Crystal record: Zn2GeTe4 (I-4)

Zn2GeTe4 was derived from Hg2GeTe4 (I-4; itself a constructed crystal) by replacing Hg by Zn.

HSE06: hybrid DFT (our DFT code), gave the structure
r2SCAN: meta-GGA DFT (our DFT code), relaxed for itself
SevenNet-l3i5: machine-learned potential, relaxed for itself

Computing times, on virtual CPUs of a shared AMD EPYC server
Method | k-points | One run
HSE06 (our DFT code) | 4×4×4 | 68 s on 2 CPUs
r2SCAN (our DFT code) | 6×6×6 | 68 s on 1 CPU
r2SCAN+rVV10 (VASP) | 6×6×6 | not given
HSEsol (our DFT code) | 3×3×3 | 75 s on 1 CPU
SevenNet-l3i5 | n/a | under 1 s on 1 CPU
One run is the wall time to compute the 7-atom cell from scratch, at fixed geometry with those k-points, plus any analysis of its bands, orbitals and charges, which differs between methods. Semilocal runs correct the energies, forces and stresses of HSE06 (our DFT code) and HSEsol (our DFT code) for a coarse k-mesh, and a single run's time leaves them out.

Spin-orbit coupling is left out of the properties listed below, though the crystal holds Te.

The crystal is tetragonal (I-4). Its primitive cell in extended XYZ format, in Å:
7
Lattice="6.0006 -2.9798 2.9798 6.0006 2.9798 -2.9798 -6.0006 2.9798 2.9798" pbc="T T T"
Ge 6.001 0 0
Te 7.598 1.561 -1.343
Te -1.597 1.637 1.419
Te 1.597 1.419 4.323
Te 4.403 1.343 1.561
Zn 0 0 0
Zn 3 2.98 0

Zn has 4 Te at 2.66 to 2.69 Å; Ge has 4 Te at 2.61 Å.

Band gap (eV): HSE06 gives 1.14, r2SCAN gives 0.67
Formation energy (eV/atom): HSE06 gives −0.363, r2SCAN gives −0.330, SevenNet-l3i5 gives −0.301
Volume per atom (Å³): HSE06 gives 30.45, r2SCAN gives 30.30, SevenNet-l3i5 gives 31.02
Bulk modulus (GPa): SevenNet-l3i5 gives 33
Harmonic-mean hole mass (m_e): r2SCAN gives 0.22
Shear modulus (GPa): SevenNet-l3i5 gives 17

In HSE06 the gap is indirect. vdW-DF3-opt2 typically makes a semiconductor's gap 1.2 eV too narrow. VdW-DF3-opt2 in the program Quantum ESPRESSO disagrees on the band gap, giving 0.09 eV. PBEsol in our DFT code disagrees on the band gap, giving 0.15 eV.

At 0 K, HSE06 finds no imaginary vibration at the zone centre.